Relaxed surfaces of Zn3TeSe2 (Cc)

Miller indices refer to the conventional cell with roughly a = 7.2 Å, b = 12.5 Å, c = 7.2 Å, beta = 109.4°. A slab's termination, or an adsorbate's site, needn't be the most stable one. Unless it was free, the lattice is the bulk crystal's, which may come from another functional.

A (010) slab (8 Se, 4 Te and 12 Zn atoms), relaxed in r2SCAN:
24
Lattice="7.1199 0 0 -2.3692 6.7165 0 0 0 24.5615" pbc="T T F"
Te -0.022 2.655 6.908
Se 2.386 5.967 7.03
Zn 6.829 0.22 7.681
Zn 2.182 3.697 7.737
Zn 3.589 0.087 8.999
Zn -1.122 3.427 9.165
Se -1.092 5.924 9.188
Se 3.652 2.56 9.269
Zn 0.147 0.123 11.181
Se 0.078 2.582 11.204
Te 2.44 5.938 11.195
Zn 2.455 3.304 11.319
Zn -1.105 3.304 13.242
Zn 3.707 0.123 13.381
Se 3.638 2.582 13.357
Te -1.119 5.938 13.367
Se 0.092 2.56 15.293
Zn 2.438 3.427 15.397
Se 2.468 5.924 15.374
Zn 0.029 0.087 15.562
Zn 5.742 3.697 16.824
Zn 3.269 0.22 16.881
Se -1.174 5.967 17.532
Te 3.538 2.655 17.654

A (101) slab (20 Se, 10 Te and 30 Zn atoms), relaxed in r2SCAN with the first 12 atoms held:
60
Lattice="11.6256 0 0 0 12.3374 0 0 0 22.6763" pbc="T T F"
Zn 0 7.187 11.243
Zn 5.813 11.319 11.243
Se 7.212 1.021 11.337
Te 1.397 1.053 11.335
Zn 5.698 2.974 11.336
Zn 11.511 3.195 11.336
Se 1.399 5.147 11.337
Te 7.21 5.116 11.335
Se 1.409 9.205 11.335
Se 7.222 9.301 11.335
Zn 5.775 7.319 11.433
Zn 11.588 11.187 11.433
Te 7.286 1.054 6.966
Te 1.473 5.115 6.966
Se 1.529 1.029 7.099
Se 7.342 5.139 7.099
Se 7.325 9.214 7.14
Se 1.512 9.292 7.14
Zn 6.254 7.168 7.69
Zn 0.329 7.299 7.734
Zn 6.141 11.208 7.734
Zn 0.441 11.338 7.69
Zn 0.296 2.969 7.762
Zn 6.109 3.2 7.762
Zn 2.9 1.018 9.12
Zn 8.713 5.15 9.12
Zn 8.578 9.149 9.231
Zn 2.765 9.357 9.231
Zn 8.581 1.137 9.258
Se 4.277 3.058 9.314
Se 10.089 3.11 9.314
Zn 2.768 5.032 9.258
Te 4.261 7.205 9.301
Se 10.111 7.193 9.276
Se 4.298 11.313 9.276
Te 10.074 11.301 9.301
Zn 8.667 1.028 13.399
Se 4.272 3.102 13.354
Se 10.085 3.067 13.354
Zn 2.854 5.141 13.399
Se 4.261 7.196 13.383
Te 10.11 7.199 13.387
Zn 2.765 9.173 13.44
Zn 8.578 9.334 13.44
Te 4.297 11.307 13.387
Se 10.074 11.31 13.383
Zn 2.804 1.126 13.579
Zn 8.617 5.043 13.579
Zn 0.284 3.006 14.915
Zn 6.097 3.163 14.915
Zn 6.146 7.191 14.882
Zn 0.333 11.315 14.882
Zn 0.436 7.28 15.043
Zn 6.249 11.226 15.043
Se 7.327 9.17 15.53
Se 1.514 9.336 15.53
Se 1.404 1.004 15.568
Se 7.217 5.165 15.568
Te 7.402 1.082 15.713
Te 1.589 5.087 15.713

A (33-1) slab (20 Se, 10 Te and 30 Zn atoms), relaxed in r2SCAN with the first 12 atoms held:
60
Lattice="7.1228 0 0 -0.0083 20.1433 0 0 0 22.6722" pbc="T T F"
Zn 6.802 3.354 11.242
Zn 2.039 6.589 11.243
Se 4.493 2.48 11.337
Se 6.825 5.833 11.324
Te 2.101 9.197 11.327
Se 2.123 19.266 11.343
Zn 4.442 0.007 11.42
Zn 4.622 9.946 11.364
Te 4.516 12.554 11.352
Zn 6.989 13.426 11.352
Se 6.905 15.905 11.372
Zn 2.078 16.793 11.43
Te 4.356 2.58 6.954
Te 6.837 5.955 6.994
Se 4.479 12.531 7.112
Se 6.759 15.894 7.124
Se 1.914 19.347 7.11
Se 2.131 9.291 7.153
Zn 4.046 0.128 7.631
Zn 6.636 3.497 7.715
Zn 1.663 17.039 7.666
Zn 1.924 6.998 7.785
Zn 4.203 10.268 7.824
Zn 6.52 13.603 7.775
Zn 0.915 10.063 9.125
Zn 3.28 13.269 9.099
Zn 5.815 16.625 9.247
Zn 1.046 0.005 9.251
Se 0.983 2.491 9.324
Zn 3.323 3.33 9.262
Se 3.359 5.822 9.315
Zn 5.701 6.675 9.259
Se 5.733 9.161 9.312
Se 0.93 12.532 9.287
Te 3.294 15.88 9.274
Te 5.697 19.248 9.3
Se 5.691 19.212 13.338
Te 0.956 2.461 13.365
Te 3.342 5.838 13.405
Zn 5.814 6.714 13.45
Se 5.742 9.187 13.416
Se 0.947 12.552 13.394
Se 3.31 15.88 13.373
Zn 5.658 16.715 13.413
Zn 0.929 19.976 13.423
Zn 3.467 3.224 13.484
Zn 0.927 10.079 13.542
Zn 3.272 13.397 13.551
Zn 4.326 0.223 14.934
Zn 4.119 10.229 14.869
Zn 6.458 13.502 14.904
Zn 6.524 3.677 15.006
Zn 1.718 7.012 15.014
Zn 1.861 16.903 14.981
Se 4.381 12.515 15.535
Se 4.511 2.52 15.566
Se 6.764 5.983 15.577
Se 2.028 9.312 15.579
Te 6.714 15.93 15.695
Te 2.086 19.342 15.713

A (22-1) slab (16 Se, 8 Te and 24 Zn atoms), relaxed in r2SCAN with the first 20 atoms held:
48
Lattice="7.1228 0 0 -1.1925 13.5868 0 0 0 25.9963" pbc="T T F"
Zn 3.271 4.025 10.696
Se 0.974 3.138 10.773
Zn 1.059 0.685 11.129
Te 4.516 13.41 11.26
Te 2.101 10.087 11.744
Zn 4.622 10.834 11.667
Zn 2.039 7.497 12.055
Se -0.298 6.762 12.25
Zn -0.321 4.3 12.544
Se 4.493 3.449 12.77
Zn 4.442 1.018 13.226
Se 2.132 0.132 13.285
Zn 0.894 11.287 13.745
Se 5.721 10.401 13.822
Zn 5.805 7.948 14.177
Te 3.332 7.085 14.309
Zn 3.438 4.509 14.716
Te 0.917 3.763 14.792
Zn 0.854 1.172 15.103
Se 5.641 0.438 15.298
Se 4.29 12.685 7.032
Se 2.032 9.501 7.561
Te -0.321 6.237 7.935
Zn -0.825 13.005 7.996
Zn 4.075 10.521 8.133
Te 4.329 2.97 8.457
Zn 1.893 7.327 8.569
Zn 4.599 0.474 8.953
Zn 6.626 3.938 9.053
Se 1.037 13.074 9.279
Zn 0.94 10.543 9.481
Se 5.705 9.765 9.716
Zn 5.714 7.27 10.11
Se 3.353 6.468 10.248
Zn 4.461 11.545 15.742
Se 2.136 10.667 15.758
Se -0.227 7.351 16.272
Zn 2.071 8.235 16.381
Zn 4.163 1.748 16.73
Se 4.544 4.113 16.865
Zn -0.185 4.893 16.983
Zn 0.669 11.928 17.173
Te 1.937 0.854 17.533
Zn 5.31 8.537 17.625
Te 5.548 11.06 18.062
Zn 2.815 5.361 18.191
Se 3.238 7.723 18.422
Se 0.873 4.435 18.993
